Relaxed structures from a DFT study of the Ga vacancy at the threading edge (a-type) dislocation in GaN (P63mc)

They can include metastable forms and reference structures, such as a clean host or a free molecule. Learned potentials proposed many of the starting structures, and made any amorphous part.

The defect in the dipole's cell (Ga339N340, charge -2), relaxed in r2SCAN:
679
Lattice="27.1054 0 -0.0001 1.511 27.6512 -0.0001 0 0 10.3674" pbc="T T T"
Ga 17.974 9.798 0
Ga 21.076 9.766 0.002
Ga 24.167 9.85 0.004
Ga 11.896 10.128 -0.001
Ga 27.193 10.052 0.003
Ga 19.519 12.532 0.001
Ga 22.579 12.563 0.006
Ga 25.582 12.776 0.003
Ga 1.436 13.066 0.002
Ga 10.528 13.124 -0.001
Ga 4.447 13.27 0.002
Ga 7.513 13.287 0.001
Ga 21.035 15.248 0.006
Ga 24.009 15.483 0.002
Ga 26.964 15.781 0.004
Ga 2.883 15.979 0.004
Ga 9.048 16.015 0.002
Ga 5.964 16.057 0.003
Ga 22.411 18.106 0.01
Ga 25.297 18.495 0.005
Ga 1.247 18.688 0.003
Ga 10.636 18.744 -0.001
Ga 4.365 18.795 0.002
Ga 7.507 18.813 0.001
Ga 21.057 23.696 0.003
Ga 24.533 23.907 0.002
N 17.977 9.806 1.945
N 21.079 9.771 1.946
N 24.172 9.856 1.948
N 14.907 9.95 1.946
N 11.879 10.143 1.945
N 27.211 10.058 1.946
N 3.035 10.38 1.927
N 8.944 10.417 1.926
N 5.989 10.651 1.904
N 19.525 12.546 1.934
N 22.572 12.575 1.939
N 16.504 12.699 1.937
N 25.579 12.778 1.944
N 13.51 12.913 1.942
N 1.433 13.071 1.942
N 10.533 13.135 1.939
N 4.437 13.295 1.934
N 7.526 13.314 1.933
N 21.033 15.279 1.922
N 18.05 15.42 1.92
N 24.02 15.471 1.938
N 15.088 15.68 1.936
N 26.967 15.786 1.946
N 12.091 15.877 1.941
N 2.882 15.991 1.944
N 9.059 16.029 1.942
N 5.968 16.068 1.943
N 19.585 18.115 1.866
N 22.496 18.088 1.928
N 16.704 18.438 1.926
N 25.35 18.499 1.948
N 13.697 18.615 1.937
N 1.276 18.695 1.946
N 4.378 18.797 1.947
N 7.512 18.815 1.947
N 10.631 18.751 1.943
N 18.61 21.141 1.879
N 23.473 21.18 1.893
N 15.519 21.286 1.933
N 26.566 21.334 1.946
N 12.336 21.434 1.945
N 19.527 1.529 1.959
N 16.199 1.583 1.959
N 22.864 1.574 1.962
N 12.828 1.735 1.959
N 26.255 1.723 1.962
N 2.564 1.903 1.964
N 9.431 1.913 1.962
N 6.001 2.077 1.97
N 17.885 4.274 1.957
N 21.169 4.261 1.957
N 24.478 4.334 1.959
N 14.591 4.366 1.957
N 0.734 4.494 1.962
N 11.25 4.528 1.96
N 4.17 4.705 1.97
N 7.826 4.72 1.97
N 19.527 7.003 1.953
N 22.737 7.027 1.954
N 16.324 7.068 1.953
N 25.959 7.145 1.956
N 13.123 7.209 1.954
N 2.095 7.364 1.954
N 9.896 7.41 1.952
N 5.212 7.797 1.954
N 6.782 7.805 1.954
N 2.67 21.475 1.952
N 5.899 21.541 1.952
N 9.125 21.525 1.95
N 21.035 23.639 1.975
N 17.535 23.871 1.959
N 24.559 23.898 1.966
N 14.156 24.046 1.952
N 27.954 24.073 1.958
N 4.199 24.212 1.958
N 10.822 24.195 1.955
N 7.514 24.255 1.957
N 19.359 26.459 1.963
N 22.72 26.461 1.965
N 15.956 26.623 1.958
N 26.144 26.633 1.963
N 2.445 26.805 1.961
N 12.568 26.799 1.957
N 5.836 26.955 1.963
N 9.19 26.954 1.961
Ga 22.137 19.946 2.39
Ga 19.922 19.934 2.509
Ga 17.858 0.665 2.585
Ga 21.199 0.666 2.587
Ga 14.483 0.811 2.586
Ga 24.59 0.815 2.59
Ga 0.891 0.99 2.591
Ga 11.095 0.989 2.587
Ga 4.312 1.16 2.587
Ga 7.688 1.16 2.586
Ga 16.222 3.429 2.587
Ga 19.525 3.373 2.589
Ga 22.836 3.417 2.589
Ga 12.887 3.575 2.587
Ga 26.19 3.558 2.591
Ga 2.486 3.743 2.594
Ga 9.505 3.757 2.591
Ga 5.999 3.957 2.594
Ga 17.911 6.114 2.59
Ga 21.139 6.101 2.591
Ga 14.687 6.208 2.589
Ga 24.379 6.172 2.592
Ga 0.533 6.329 2.591
Ga 11.452 6.368 2.588
Ga 3.82 6.526 2.592
Ga 8.177 6.545 2.591
Ga 19.521 8.84 2.594
Ga 16.401 8.908 2.593
Ga 22.653 8.864 2.596
Ga 25.76 8.98 2.598
Ga 13.324 9.052 2.593
Ga 1.699 9.188 2.599
Ga 10.292 9.241 2.595
Ga 4.61 9.553 2.592
Ga 7.378 9.567 2.591
Ga 17.979 11.639 2.591
Ga 21.059 11.601 2.594
Ga 24.132 11.69 2.597
Ga 14.946 11.795 2.591
Ga 27.148 11.902 2.597
Ga 11.947 11.995 2.591
Ga 3.003 12.202 2.595
Ga 8.973 12.239 2.593
Ga 5.986 12.407 2.595
Ga 19.513 14.366 2.585
Ga 22.577 14.397 2.593
Ga 16.504 14.535 2.584
Ga 25.574 14.613 2.599
Ga 13.53 14.764 2.587
Ga 1.428 14.906 2.597
Ga 10.532 14.968 2.591
Ga 4.44 15.102 2.597
Ga 7.505 15.12 2.595
Ga 21.043 17.087 2.574
Ga 18.078 17.246 2.557
Ga 24.007 17.29 2.624
Ga 15.147 17.529 2.581
Ga 26.918 17.629 2.596
Ga 12.127 17.717 2.587
Ga 2.847 17.817 2.596
Ga 5.947 17.892 2.594
Ga 9.057 17.855 2.592
Ga 17.021 20.262 2.574
Ga 25.05 20.321 2.6
Ga 13.888 20.449 2.578
Ga 28.2 20.52 2.591
Ga 4.298 20.627 2.59
Ga 7.508 20.647 2.588
Ga 10.708 20.583 2.584
Ga 19.192 22.891 2.57
Ga 22.913 22.9 2.592
Ga 15.791 23.107 2.571
Ga 26.307 23.146 2.584
Ga 2.555 23.303 2.587
Ga 12.453 23.268 2.58
Ga 5.865 23.376 2.587
Ga 9.154 23.362 2.585
Ga 21.042 25.535 2.581
Ga 17.619 25.702 2.583
Ga 24.474 25.719 2.591
Ga 14.223 25.88 2.583
Ga 27.883 25.9 2.589
Ga 10.849 26.039 2.584
Ga 4.168 26.051 2.588
Ga 7.512 26.1 2.586
N 16.222 3.447 4.549
N 19.524 3.393 4.55
N 12.896 3.59 4.549
N 17.914 6.121 4.544
N 21.132 6.109 4.545
N 14.711 6.209 4.542
N 24.354 6.179 4.544
N 0.451 6.322 4.542
N 11.536 6.357 4.539
N 3.563 6.489 4.523
N 8.439 6.506 4.521
N 19.517 8.835 4.538
N 16.402 8.898 4.537
N 22.647 8.857 4.539
N 13.341 9.037 4.536
N 25.744 8.968 4.538
N 1.66 9.171 4.535
N 10.333 9.22 4.533
N 4.537 9.541 4.505
N 7.452 9.554 4.504
N 17.966 11.619 4.53
N 21.058 11.584 4.532
N 24.142 11.669 4.535
N 14.938 11.776 4.533
N 27.151 11.888 4.539
N 11.943 11.976 4.535
N 2.998 12.197 4.528
N 8.978 12.233 4.526
N 5.986 12.372 4.516
N 19.496 14.329 4.514
N 22.591 14.358 4.522
N 16.494 14.517 4.523
N 25.575 14.605 4.54
N 13.521 14.744 4.533
N 1.432 14.895 4.537
N 10.525 14.957 4.533
N 4.446 15.085 4.532
N 7.498 15.104 4.531
N 21.043 16.994 4.485
N 18.09 17.227 4.489
N 15.164 17.512 4.527
N 26.897 17.615 4.54
N 12.133 17.705 4.535
N 2.841 17.808 4.541
N 9.054 17.846 4.538
N 5.944 17.885 4.54
N 20.262 19.823 4.534
N 21.809 19.852 4.502
N 17.187 20.245 4.544
N 13.94 20.444 4.543
N 4.286 20.631 4.548
N 7.508 20.65 4.545
N 10.722 20.583 4.544
N 19.235 22.916 4.548
N 15.809 23.114 4.543
N 12.459 23.279 4.546
N 5.865 23.39 4.549
N 9.155 23.374 4.547
N 14.225 25.901 4.549
N 17.853 0.694 4.553
N 21.203 0.699 4.554
N 14.483 0.834 4.551
N 24.589 0.846 4.554
N 0.889 1.02 4.555
N 11.096 1.012 4.552
N 4.316 1.193 4.558
N 7.684 1.191 4.557
N 22.834 3.44 4.55
N 26.181 3.58 4.551
N 2.472 3.759 4.558
N 9.521 3.769 4.557
N 6 4.019 4.57
N 23.961 17.295 4.552
N 24.897 20.306 4.556
N 28.155 20.52 4.552
N 22.846 22.95 4.554
N 26.287 23.163 4.552
N 2.55 23.321 4.551
N 21.04 25.585 4.556
N 17.623 25.72 4.553
N 24.468 25.748 4.557
N 27.882 25.929 4.554
N 4.171 26.079 4.554
N 7.512 26.121 4.551
N 10.846 26.061 4.551
Ga 4.884 7.714 5.087
Ga 7.111 7.724 5.087
Ga 19.527 1.547 5.178
Ga 16.197 1.602 5.177
Ga 22.866 1.597 5.18
Ga 26.251 1.745 5.181
Ga 12.831 1.752 5.177
Ga 2.558 1.924 5.18
Ga 9.436 1.931 5.178
Ga 6 2.109 5.176
Ga 17.886 4.284 5.178
Ga 21.168 4.274 5.18
Ga 24.471 4.348 5.179
Ga 14.596 4.375 5.176
Ga 0.714 4.503 5.177
Ga 11.269 4.532 5.174
Ga 4.123 4.727 5.182
Ga 7.872 4.74 5.181
Ga 19.525 7.005 5.181
Ga 22.724 7.03 5.182
Ga 16.335 7.066 5.179
Ga 25.915 7.144 5.181
Ga 13.168 7.203 5.177
Ga 1.947 7.353 5.181
Ga 10.045 7.394 5.178
Ga 17.974 9.797 5.183
Ga 21.076 9.765 5.185
Ga 24.167 9.85 5.188
Ga 14.911 9.939 5.182
Ga 11.896 10.128 5.183
Ga 27.192 10.052 5.188
Ga 3.01 10.38 5.182
Ga 8.969 10.413 5.18
Ga 5.989 10.575 5.17
Ga 19.519 12.531 5.182
Ga 22.58 12.561 5.187
Ga 16.498 12.688 5.18
Ga 25.58 12.778 5.191
Ga 13.504 12.896 5.181
Ga 1.436 13.067 5.187
Ga 10.528 13.124 5.183
Ga 4.447 13.27 5.186
Ga 7.512 13.287 5.185
Ga 21.037 15.245 5.17
Ga 18.059 15.414 5.17
Ga 24 15.485 5.203
Ga 15.089 15.664 5.177
Ga 26.962 15.781 5.19
Ga 12.087 15.863 5.183
Ga 2.882 15.979 5.19
Ga 9.048 16.015 5.186
Ga 5.963 16.057 5.188
Ga 19.655 18.067 5.163
Ga 22.384 18.146 5.235
Ga 16.759 18.412 5.169
Ga 25.295 18.494 5.199
Ga 13.723 18.602 5.179
Ga 1.243 18.687 5.192
Ga 10.635 18.743 5.183
Ga 4.364 18.795 5.188
Ga 7.506 18.813 5.186
Ga 18.944 21.088 5.2
Ga 15.629 21.274 5.173
Ga 26.449 21.323 5.196
Ga 12.37 21.437 5.178
Ga 2.631 21.48 5.186
Ga 5.888 21.55 5.183
Ga 9.13 21.533 5.181
Ga 21.056 23.7 5.173
Ga 17.567 23.867 5.173
Ga 24.524 23.892 5.19
Ga 14.173 24.057 5.174
Ga 27.931 24.085 5.183
Ga 4.191 24.23 5.181
Ga 10.825 24.212 5.177
Ga 7.512 24.272 5.179
Ga 19.36 26.485 5.176
Ga 22.727 26.49 5.178
Ga 15.962 26.64 5.178
Ga 26.136 26.653 5.183
Ga 2.439 26.829 5.181
Ga 12.57 26.82 5.177
Ga 5.837 26.98 5.179
Ga 9.185 26.977 5.177
Ga 23.115 21.106 5.269
N 19.526 1.53 7.143
N 16.198 1.581 7.143
N 22.864 1.575 7.145
N 12.831 1.729 7.143
N 26.256 1.723 7.145
N 2.564 1.902 7.148
N 9.433 1.911 7.146
N 17.884 4.273 7.14
N 21.169 4.261 7.141
N 24.478 4.335 7.143
N 14.59 4.364 7.141
N 0.734 4.494 7.146
N 11.251 4.526 7.144
N 19.526 7.002 7.136
N 22.738 7.027 7.138
N 16.323 7.066 7.136
N 25.96 7.146 7.139
N 13.123 7.209 7.137
N 2.093 7.367 7.138
N 9.896 7.409 7.136
N 5.212 7.798 7.137
N 6.781 7.806 7.138
N 17.975 9.802 7.128
N 21.079 9.768 7.129
N 24.173 9.857 7.131
N 14.906 9.951 7.13
N 11.879 10.144 7.128
N 27.207 10.067 7.131
N 3.034 10.383 7.111
N 8.943 10.418 7.11
N 5.988 10.652 7.088
N 19.519 12.533 7.117
N 22.574 12.568 7.122
N 16.504 12.7 7.122
N 25.566 12.803 7.131
N 13.51 12.915 7.126
N 1.429 13.078 7.126
N 10.533 13.136 7.123
N 4.434 13.297 7.118
N 7.525 13.315 7.117
N 21.026 15.225 7.089
N 18.056 15.423 7.104
N 23.973 15.53 7.133
N 15.092 15.684 7.121
N 26.951 15.799 7.13
N 12.093 15.88 7.125
N 2.873 15.994 7.128
N 9.059 16.03 7.126
N 5.964 16.069 7.127
N 19.61 18.081 7.074
N 22.293 18.257 7.142
N 16.731 18.431 7.104
N 25.289 18.515 7.128
N 13.712 18.615 7.121
N 1.243 18.692 7.132
N 4.365 18.795 7.132
N 7.509 18.814 7.131
N 10.636 18.75 7.127
N 18.976 21.023 7.146
N 15.629 21.26 7.128
N 26.483 21.316 7.144
N 12.371 21.426 7.132
N 2.643 21.467 7.139
N 5.893 21.537 7.137
N 9.133 21.522 7.136
N 17.574 23.823 7.142
N 24.55 23.9 7.149
N 14.174 24.03 7.137
N 27.944 24.064 7.143
N 4.195 24.207 7.142
N 10.829 24.189 7.139
N 7.515 24.252 7.141
N 19.36 26.459 7.146
N 22.721 26.468 7.148
N 15.966 26.607 7.143
N 26.144 26.634 7.146
N 2.443 26.802 7.145
N 12.573 26.792 7.142
N 5.835 26.953 7.147
N 9.191 26.951 7.145
N 6.001 2.076 7.154
N 4.17 4.705 7.154
N 7.826 4.72 7.153
N 23.217 21.149 7.154
N 21.038 23.665 7.15
Ga 20.445 19.718 7.665
Ga 17.188 20.233 7.737
Ga 17.856 0.664 7.769
Ga 21.2 0.669 7.771
Ga 14.487 0.802 7.769
Ga 24.59 0.816 7.774
Ga 0.89 0.988 7.774
Ga 11.097 0.984 7.771
Ga 4.312 1.158 7.771
Ga 7.689 1.158 7.769
Ga 16.221 3.427 7.771
Ga 19.525 3.374 7.772
Ga 22.837 3.418 7.773
Ga 12.888 3.572 7.771
Ga 26.191 3.559 7.774
Ga 2.486 3.743 7.778
Ga 9.506 3.755 7.775
Ga 5.999 3.956 7.777
Ga 17.91 6.114 7.774
Ga 21.139 6.101 7.775
Ga 14.686 6.207 7.773
Ga 24.38 6.173 7.775
Ga 0.533 6.329 7.775
Ga 11.452 6.367 7.772
Ga 3.819 6.527 7.776
Ga 8.177 6.545 7.775
Ga 19.521 8.839 7.777
Ga 16.4 8.906 7.777
Ga 22.654 8.863 7.779
Ga 25.76 8.982 7.782
Ga 13.324 9.052 7.777
Ga 1.696 9.193 7.782
Ga 10.292 9.242 7.779
Ga 4.608 9.555 7.776
Ga 7.377 9.568 7.774
Ga 17.974 11.632 7.776
Ga 21.059 11.597 7.777
Ga 24.134 11.69 7.781
Ga 14.946 11.796 7.775
Ga 27.138 11.916 7.779
Ga 11.947 11.997 7.775
Ga 2.998 12.206 7.779
Ga 8.972 12.24 7.776
Ga 5.983 12.409 7.778
Ga 19.502 14.346 7.771
Ga 22.577 14.385 7.779
Ga 16.506 14.538 7.767
Ga 25.542 14.653 7.78
Ga 13.532 14.767 7.771
Ga 1.413 14.915 7.78
Ga 10.533 14.971 7.775
Ga 4.433 15.105 7.78
Ga 7.504 15.122 7.779
Ga 21.038 17.001 7.751
Ga 18.085 17.245 7.758
Ga 23.869 17.405 7.773
Ga 15.164 17.536 7.765
Ga 26.863 17.644 7.781
Ga 12.136 17.721 7.771
Ga 2.826 17.821 7.779
Ga 5.941 17.893 7.777
Ga 9.058 17.857 7.775
Ga 24.852 20.331 7.751
Ga 13.945 20.444 7.758
Ga 28.147 20.518 7.769
Ga 4.283 20.626 7.772
Ga 7.509 20.646 7.771
Ga 10.726 20.582 7.767
Ga 19.262 22.87 7.765
Ga 22.874 22.891 7.766
Ga 15.817 23.092 7.761
Ga 26.284 23.137 7.766
Ga 2.546 23.298 7.77
Ga 12.464 23.262 7.764
Ga 5.863 23.374 7.77
Ga 9.157 23.36 7.769
Ga 21.044 25.545 7.767
Ga 17.633 25.677 7.763
Ga 24.472 25.718 7.772
Ga 14.231 25.87 7.766
Ga 27.879 25.895 7.772
Ga 4.166 26.048 7.771
Ga 10.852 26.035 7.768
Ga 7.512 26.098 7.769
N 20.39 19.88 9.615
N 17.853 0.694 9.737
N 21.202 0.7 9.738
N 14.483 0.834 9.733
N 24.59 0.849 9.737
N 0.89 1.021 9.738
N 11.096 1.012 9.735
N 4.317 1.193 9.742
N 7.684 1.191 9.741
N 16.222 3.447 9.732
N 19.524 3.394 9.733
N 22.834 3.441 9.734
N 12.896 3.59 9.732
N 26.182 3.581 9.735
N 2.472 3.759 9.742
N 9.521 3.769 9.74
N 17.914 6.121 9.727
N 21.132 6.11 9.728
N 14.711 6.21 9.726
N 24.354 6.179 9.728
N 0.451 6.322 9.725
N 11.536 6.357 9.723
N 3.563 6.489 9.706
N 8.439 6.506 9.705
N 19.517 8.835 9.722
N 16.402 8.898 9.721
N 22.647 8.858 9.723
N 13.341 9.037 9.72
N 25.744 8.968 9.722
N 1.661 9.17 9.718
N 10.333 9.22 9.716
N 4.537 9.541 9.688
N 7.452 9.554 9.688
N 17.966 11.62 9.714
N 21.058 11.585 9.716
N 24.141 11.67 9.719
N 14.938 11.778 9.716
N 27.153 11.887 9.72
N 11.943 11.976 9.719
N 2.999 12.197 9.711
N 8.978 12.233 9.71
N 5.986 12.372 9.699
N 19.499 14.331 9.701
N 22.587 14.361 9.71
N 16.498 14.52 9.706
N 25.58 14.602 9.717
N 13.522 14.744 9.716
N 1.433 14.895 9.719
N 10.526 14.957 9.717
N 4.446 15.085 9.716
N 7.499 15.104 9.715
N 21.035 16.992 9.671
N 18.094 17.235 9.682
N 23.978 17.288 9.697
N 15.165 17.512 9.711
N 26.899 17.616 9.724
N 12.133 17.705 9.718
N 2.843 17.808 9.723
N 9.055 17.846 9.721
N 5.945 17.884 9.722
N 17.18 20.236 9.696
N 24.925 20.307 9.719
N 13.94 20.443 9.719
N 28.164 20.521 9.729
N 4.289 20.63 9.729
N 7.509 20.649 9.727
N 10.723 20.583 9.725
N 19.241 22.924 9.738
N 22.855 22.98 9.742
N 15.812 23.115 9.73
N 26.29 23.169 9.737
N 2.552 23.323 9.734
N 12.46 23.28 9.729
N 5.865 23.391 9.732
N 9.156 23.375 9.731
N 21.041 25.583 9.744
N 17.623 25.72 9.731
N 24.471 25.757 9.74
N 14.225 25.901 9.731
N 27.883 25.932 9.737
N 4.172 26.08 9.737
N 7.512 26.121 9.735
N 10.846 26.061 9.734
N 6 4.019 9.754
N 21.76 19.874 10.17
Ga 4.885 7.714 10.271
Ga 7.111 7.724 10.27
Ga 19.663 18.11 10.32
Ga 18.91 21.076 10.309
Ga 23.184 21.127 10.292
Ga 15.625 21.271 10.343
Ga 19.527 1.547 10.362
Ga 16.197 1.602 10.361
Ga 22.866 1.597 10.363
Ga 26.251 1.746 10.364
Ga 12.831 1.752 10.36
Ga 2.558 1.925 10.364
Ga 9.436 1.932 10.361
Ga 6 2.11 10.36
Ga 17.886 4.284 10.362
Ga 21.167 4.274 10.363
Ga 24.471 4.348 10.363
Ga 14.596 4.375 10.36
Ga 0.715 4.503 10.36
Ga 11.269 4.532 10.357
Ga 4.124 4.727 10.366
Ga 7.872 4.74 10.364
Ga 19.525 7.005 10.365
Ga 22.724 7.03 10.365
Ga 16.335 7.067 10.363
Ga 25.915 7.144 10.364
Ga 13.168 7.203 10.36
Ga 1.947 7.353 10.364
Ga 10.045 7.394 10.362
Ga 14.912 9.94 10.366
Ga 3.01 10.379 10.365
Ga 8.969 10.413 10.363
Ga 5.989 10.575 10.354
Ga 16.499 12.69 10.363
Ga 13.504 12.896 10.364
Ga 18.062 15.418 10.356
Ga 15.089 15.664 10.36
Ga 12.088 15.863 10.366
Ga 16.756 18.417 10.355
Ga 13.722 18.603 10.362
Ga 26.468 21.324 10.356
Ga 12.369 21.436 10.357
Ga 2.637 21.481 10.364
Ga 5.89 21.55 10.365
Ga 9.13 21.532 10.363
Ga 17.567 23.872 10.361
Ga 14.172 24.058 10.358
Ga 27.935 24.089 10.364
Ga 4.192 24.231 10.364
Ga 10.825 24.212 10.36
Ga 7.512 24.272 10.363
Ga 19.36 26.484 10.359
Ga 22.727 26.491 10.361
Ga 15.962 26.64 10.359
Ga 26.139 26.657 10.366
Ga 2.441 26.83 10.364
Ga 12.57 26.82 10.36
Ga 5.837 26.98 10.362
Ga 9.185 26.977 10.361
